Relaxed structures: amorphous La82Zr18 oxide

A learned potential made each cell by melting and quenching, and DFT then relaxed it at 0 K.

A cell of the glass, with its volume free (La32O62Zr7), relaxed in r2SCAN+rVV10:
101
Lattice="11.8305 0 0 0 11.8305 0 0 0 11.8305" pbc="T T T"
O 3.615 5.749 0.366
O 9.234 5.566 0.512
O 10.3 0.756 0.749
O 5.499 8.831 0.663
O 1.053 6.984 0.799
O 6.578 5.786 0.943
O 5.84 0.168 0.962
O 10.316 8.193 1.107
O 7.759 2.77 1.196
La 7.997 7.763 1.209
O 8.204 10.365 1.267
La 2.825 0.73 1.392
O 1.021 2.389 1.393
La 3.156 8.761 1.432
O 0.789 9.789 1.44
O 4.263 2.718 1.463
La 1.192 4.685 1.764
La 10.385 10.515 1.807
La 4.838 5.088 2.362
O 10.929 4.093 2.515
La 6.146 10.205 2.507
La 8.543 4.474 2.554
Zr 0.086 7.925 2.558
La 5.929 1.765 2.807
La 11.05 1.82 2.818
O 3.774 10.578 2.778
O 1.651 0.724 3.473
O 2.781 4.445 3.464
O 1.902 8.399 3.472
O 7.522 8.454 3.543
O 0.341 6.217 3.594
O 4.677 7.005 3.65
O 6.445 3.871 3.681
O 10.737 9.002 3.774
O 9.223 2.967 4.222
O 7.096 11.593 4.213
O 10.442 11.782 4.233
La 2.194 10.536 4.49
O 4.533 1.24 4.733
La 2.479 2.486 4.912
La 2.569 6.506 4.875
La 8.885 10.012 4.944
O 0.011 2.407 5.016
La 11.043 4.633 4.97
La 6.377 7.255 5.26
O 8.629 5.803 5.426
La 7.493 2.733 5.711
Zr 11.242 0.672 5.941
O 1.614 4.493 5.972
O 3.789 9.706 5.992
La 5.52 11.28 6.074
O 1.353 0.398 6.388
O 7.097 9.315 6.378
O 4.378 6.517 6.565
O 1.513 7.353 6.847
O 10.437 10.648 6.852
O 5.595 3.59 7.026
O 6.767 1.051 7.187
O 9.978 1.529 7.249
O 10.794 4.888 7.277
Zr 8.778 5.759 7.426
O 8.297 3.742 7.567
O 6.821 6.399 7.731
La 11.609 8.622 7.663
Zr 5.089 5.233 7.978
O 9.535 7.528 8.035
La 3.374 8.45 7.972
La 1.298 4.915 8.113
Zr 5.451 1.943 8.438
O 4.43 0.156 8.473
Zr 10.081 3.198 8.466
O 3.569 2.917 8.602
O 1.663 9.914 8.566
La 2.098 0.765 8.67
O 0.264 2.843 8.767
La 7.651 8.89 8.75
La 9.865 11.587 9.049
O 3.385 5.96 9.176
O 5.392 8.905 9.304
O 9.449 4.991 9.533
O 0.55 7.019 9.588
O 10.604 9.438 9.776
O 5.742 4.837 9.904
O 7.703 11.018 9.912
O 0.16 0.134 9.997
O 9.479 2.139 10.103
O 6.059 1.983 10.307
La 10.232 6.949 10.68
O 7.803 7.546 10.665
La 5.105 10.856 10.669
O 3.005 8.214 10.821
La 0.953 9.84 10.791
O 2.44 1.592 10.918
Zr 2.032 6.449 10.889
La 5.351 7.047 10.924
La 3.786 3.461 10.976
La 7.755 4.261 11.012
O 1.418 4.456 11.007
La 0.064 2.201 11.136
O 3.068 10.752 11.704
La 7.977 0.724 11.791

A cell of the glass, with its volume free (La32O62Zr7), relaxed in r2SCAN+rVV10:
101
Lattice="11.8877 0 0 0 11.8877 0 0 0 11.8877" pbc="T T T"
O 4.696 4.276 0.041
La 1.75 1.556 0.228
O 3.614 6.755 0.276
O 6.948 2.553 0.408
La 11.335 4.916 0.441
O 11.73 9.579 0.391
Zr 7.849 10.63 0.357
La 10.036 7.854 0.454
O 4.07 1.091 0.57
O 3.52 9.71 0.593
La 9.446 1.779 0.72
La 7.204 4.923 0.893
La 5.433 8.189 0.938
O 11.665 0.861 1.288
O 7.904 8.777 1.274
O 0.812 6.645 1.437
La 3.069 4.895 1.681
O 6.352 11.275 1.731
O 9.145 11.452 1.713
O 9.214 5.859 1.904
O 10.517 3.397 2.134
La 6.146 1.744 2.385
O 6.221 6.411 2.37
La 11.09 10.601 2.418
O 1.918 2.825 2.507
La 3.6 10.909 2.482
O 10.445 8.308 2.686
O 4.662 3.4 2.952
O 5.326 9.335 3.213
O 7.629 3.719 3.307
La 8.101 7.714 3.388
O 2.2 9.283 3.526
La 0.049 2.245 3.57
Zr 9.67 4.65 3.607
La 0.53 7.394 3.603
O 1.467 0.138 3.883
O 3.256 6.182 3.895
Zr 6.761 10.826 3.946
O 7.55 0.773 4.053
O 11.564 5.27 4.097
O 4.821 0.279 4.204
La 5.694 5.02 4.287
O 8.478 9.853 4.313
La 3.201 2.177 4.46
O 8.807 6.026 4.841
O 11.536 9.67 4.797
O 10.008 2.983 4.926
La 4.176 8.178 4.865
Zr 1.442 10.486 5.144
O 6.348 7.104 5.42
O 1.137 3.003 5.601
O 4.049 3.976 5.634
La 7.885 2.385 5.669
O 3.371 10.189 5.845
O 6.237 10.345 5.85
La 2.145 5.297 6.018
O 1.982 7.727 6.147
La 9.691 9.856 6.321
O 6.825 4.352 6.382
Zr 4.817 11.614 6.524
O 3.56 1.37 6.671
Zr 7.775 6.271 6.685
O 6.299 1.136 7.057
La 11.043 3.421 7.073
O 0.919 11.007 7.054
O 8.901 7.97 7.371
La 4.899 3.208 7.647
O 9.452 5.239 7.603
O 0.475 5.233 7.708
O 8.905 2.444 7.944
La 2.322 9.112 8.032
O 3.445 5.064 8.198
La 1.931 0.884 8.31
O 9.474 10.944 8.258
O 3.977 11.015 8.299
O 6.776 6.351 8.481
La 11.015 6.891 8.638
La 7.856 0.616 8.918
O 0.422 2.535 8.875
O 0.291 8.898 9.291
La 8.316 4.399 9.428
O 6.08 3.693 9.649
La 1.691 4.335 9.584
La 7.686 8.202 9.638
O 3.498 8.202 9.749
O 3.416 2.396 9.792
La 4.733 6.048 10.047
O 5.897 0.763 10.193
La 11.115 10.74 10.217
O 9.358 6.609 10.286
O 1.65 11.678 10.375
O 0.421 6.196 10.501
La 4.325 10.995 10.619
O 9.208 9.473 10.941
O 8.86 0.217 10.995
O 6.351 9.766 10.978
Zr 5.122 2.456 11.053
O 9.523 3.742 11.309
O 6.586 6.699 11.285
La 1.785 8.086 11.579
O 1.413 3.811 11.872

A cell of the glass, with its volume free (La32O62Zr7), relaxed in r2SCAN+rVV10:
101
Lattice="11.7443 0 0 0 11.7443 0 0 0 11.7443" pbc="T T T"
La 4.813 2.311 0.034
O 9.716 11.651 0.029
O 6.009 0.24 0.056
La 11.45 6.976 0.089
La 7.792 8.398 0.061
O 6.646 3.848 0.336
O 2.278 6.02 0.264
La 2.809 8.336 0.292
La 5.007 5.677 0.446
Zr 2.089 11.697 0.85
Zr 10.406 1.568 1.19
La 8.797 4.871 1.285
O 4.904 7.766 1.336
La 1.592 4.142 1.535
O 9.704 7.754 1.541
O 3.402 10.25 1.494
O 11.208 5.299 1.616
La 10.898 9.884 1.624
O 3.425 1.187 1.741
O 0.878 8.106 2.012
O 3.999 4.095 2.112
O 6.919 6.153 2.12
O 7.062 9.5 2.19
La 5.397 11.289 2.297
O 0.182 2.345 2.352
O 9.078 2.821 2.464
O 0.974 11.26 2.499
O 10.005 0.123 2.632
Zr 6.108 7.809 3.131
La 5.913 4.185 3.441
O 5.678 1.775 3.597
La 2.118 9.537 3.645
La 11.091 6.784 3.666
O 4.347 8.599 3.985
O 10.979 9.397 4.011
La 3.411 2.043 4.057
O 9.254 5.22 4.062
La 8.508 10.347 4.115
La 11.676 0.886 4.164
O 1.237 5.587 4.395
Zr 9.137 3.188 4.454
O 5.728 6.254 4.516
O 6.37 11.061 4.562
O 7.502 8.26 4.676
O 3.127 11.397 4.696
O 8.852 1.13 5.114
O 4.084 4.133 5.163
La 3.468 6.464 5.239
O 7.368 3.563 5.309
O 1.535 2.208 5.407
O 10.688 2.954 5.687
La 6.541 1.262 5.796
O 1.547 8.646 5.765
La 7.76 6.254 5.859
La 4.712 10.042 5.955
O 10.527 7.402 6.147
Zr 11.288 9.36 6.08
O 0.199 11.426 6.151
La 0.824 4.27 6.284
O 9.44 10.346 6.297
O 4.336 1.609 6.461
O 4.409 7.944 6.975
La 2.165 0.684 7.098
La 10.084 1.032 7.217
O 2.614 5.673 7.347
La 4.431 3.734 7.481
O 6.32 5.169 7.642
O 6.194 11.02 7.609
O 8.056 7.366 7.943
O 3.246 10.545 7.89
La 2.228 8.403 8.104
O 11.589 9.244 8.124
La 8.043 9.716 8.065
O 11.285 4.828 8.287
O 2.304 2.889 8.445
La 10.423 7.102 8.557
O 0.228 1.078 8.827
O 9.003 2.723 8.795
La 5.636 7.24 8.887
O 9.148 11.549 8.971
O 5.992 2.353 9.574
La 7.146 4.355 9.674
La 2.172 5.163 9.717
O 0.885 7.149 9.737
La 4.829 10.843 9.664
Zr 10.42 3.788 9.811
O 4.563 5.258 9.827
O 3.812 8.599 9.921
O 6.655 9.389 9.958
La 11.185 10.739 10.044
Zr 1.565 1.994 10.2
La 7.985 1.049 10.529
O 9.91 8.67 10.51
O 9.623 5.443 10.554
O 2.967 0.533 10.664
O 0.417 3.675 10.776
O 6.877 6.527 10.863
O 2.812 3.267 11.274
O 9.478 2.747 11.508
O 0.456 1.034 11.729
O 1.021 10.008 11.657
